Relaxed structures: monolayer GaTe on TiS2

The learned potential PET-MAD placed the sheet on the contact. DFT then relaxed the sheet and the contact's outer planes.

The sheet on a slab of the contact (Ga18S52Te18Ti26), relaxed in r2SCAN+rVV10:
114
Lattice="12.1915 0 0 -6.0958 10.5582 0 0 0 31.1783" pbc="T T F"
S 5.158 0.271 7.105
S 8.44 1.083 7.105
S -0.469 1.895 7.105
S 2.813 2.707 7.105
S 6.096 3.519 7.105
S 9.378 4.332 7.105
S 0.469 5.144 7.105
S 3.751 5.956 7.105
S 7.034 6.768 7.105
S -1.876 7.58 7.105
S 1.407 8.392 7.105
S 4.689 9.205 7.105
S -4.22 10.017 7.105
Ti 10.316 0.541 8.524
Ti 1.407 1.354 8.524
Ti 4.689 2.166 8.524
Ti 7.971 2.978 8.524
Ti -0.938 3.79 8.524
Ti 2.345 4.602 8.524
Ti 5.627 5.415 8.524
Ti -3.282 6.227 8.524
Ti 0 7.039 8.524
Ti 3.282 7.851 8.524
Ti 6.565 8.663 8.524
Ti -2.345 9.475 8.524
Ti 0.938 10.287 8.524
S 0 0 9.941
S 3.282 0.812 9.941
S 6.565 1.624 9.941
S 9.847 2.437 9.941
S 0.938 3.249 9.941
S 4.22 4.061 9.941
S 7.502 4.873 9.941
S -1.407 5.685 9.941
S 1.876 6.497 9.941
S 5.158 7.31 9.941
S -3.751 8.122 9.941
S -0.469 8.934 9.941
S 2.813 9.746 9.941
S 3.746 5.96 12.844
S 5.15 0.267 12.898
S 8.433 1.09 12.895
S -0.474 1.898 12.896
S 2.81 2.694 12.875
S 6.102 3.514 12.872
S 9.377 4.338 12.895
S 0.45 5.144 12.874
S 7.044 6.784 12.871
S -1.886 7.593 12.898
S 1.385 8.405 12.873
S 4.686 9.225 12.871
S -4.215 10.025 12.897
Ti 10.303 0.546 14.305
Ti 1.401 1.353 14.312
Ti 4.687 2.175 14.296
Ti 7.969 2.991 14.306
Ti -0.938 3.79 14.308
Ti 2.344 4.601 14.262
Ti 5.625 5.427 14.259
Ti -3.282 6.235 14.31
Ti -0.003 7.04 14.296
Ti 3.27 7.855 14.26
Ti 6.554 8.669 14.292
Ti -2.349 9.481 14.334
Ti 0.928 10.296 14.312
S 12.179 0.001 15.731
S 3.284 0.829 15.741
S 6.561 1.637 15.732
S 9.842 2.442 15.74
S 0.949 3.259 15.716
S 4.221 4.081 15.682
S 7.485 4.891 15.712
S -1.406 5.687 15.733
S 1.882 6.492 15.682
S 5.139 7.312 15.679
S -3.77 8.128 15.738
S -0.467 8.928 15.741
S 2.806 9.734 15.713
Te 1.675 0.111 19.168
Te 5.731 0.119 19.167
Te 9.813 0.122 19.173
Te -0.369 3.644 19.171
Te 3.688 3.628 19.198
Te 7.766 3.622 19.174
Te 5.752 7.146 19.2
Te -2.386 7.158 19.168
Te 1.673 7.175 19.197
Ga -0.35 1.296 20.428
Ga 3.7 1.276 20.439
Ga 7.769 1.28 20.429
Ga -2.399 4.812 20.428
Ga 1.656 4.817 20.435
Ga 5.738 4.792 20.436
Ga -4.407 8.331 20.439
Ga -0.369 8.341 20.439
Ga 3.717 8.339 20.436
Ga -0.353 1.294 22.857
Ga 3.703 1.284 22.867
Ga 7.768 1.283 22.858
Ga -2.397 4.812 22.858
Ga 1.665 4.815 22.862
Ga 5.736 4.801 22.863
Ga -4.415 8.331 22.867
Ga -0.364 8.334 22.867
Ga 3.712 8.333 22.863
Te 1.67 0.117 24.129
Te 5.738 0.12 24.13
Te 9.806 0.121 24.119
Te -0.365 3.639 24.119
Te 3.698 3.636 24.117
Te 7.769 3.63 24.119
Te -2.389 7.153 24.129
Te 1.675 7.162 24.117
Te 5.741 7.151 24.116

The sheet on a slab of the contact (Ga6S16Te6Ti8), relaxed in r2SCAN+rVV10:
36
Lattice="0 7.0388 0 -6.0958 -3.5194 0 0 0 30.8266" pbc="T T F"
S -5.08 -1.76 7.032
S -2.032 0 7.032
S -5.08 1.76 7.032
S -2.032 3.519 7.032
Ti -4.064 0 8.393
Ti -1.016 1.76 8.393
Ti -4.064 3.519 8.393
Ti -1.016 5.279 8.393
S -3.048 -1.76 9.755
S 0 0 9.755
S -3.048 1.76 9.755
S 0 3.519 9.755
S -5.07 -1.761 12.697
S -2.032 -0.002 12.706
S -5.087 1.762 12.693
S -2.032 3.508 12.695
Ti -1.078 1.8 14.039
Ti -4.066 -0.07 14.051
Ti -4.072 3.519 14.086
Ti -0.943 5.296 14.055
S -3.068 -1.755 15.418
S -3.03 1.767 15.426
S -6.091 3.494 15.425
S -0.002 3.517 15.437
Te -4.272 1.223 18.878
Te -0.205 1.228 18.882
Te -2.228 4.737 18.896
Ga -4.267 -1.121 20.137
Ga -2.239 2.388 20.143
Ga -0.198 5.92 20.142
Ga -4.267 -1.122 22.566
Ga -2.236 2.392 22.571
Ga -0.2 5.918 22.57
Te -4.268 1.221 23.832
Te -0.201 1.224 23.83
Te -2.234 4.742 23.823
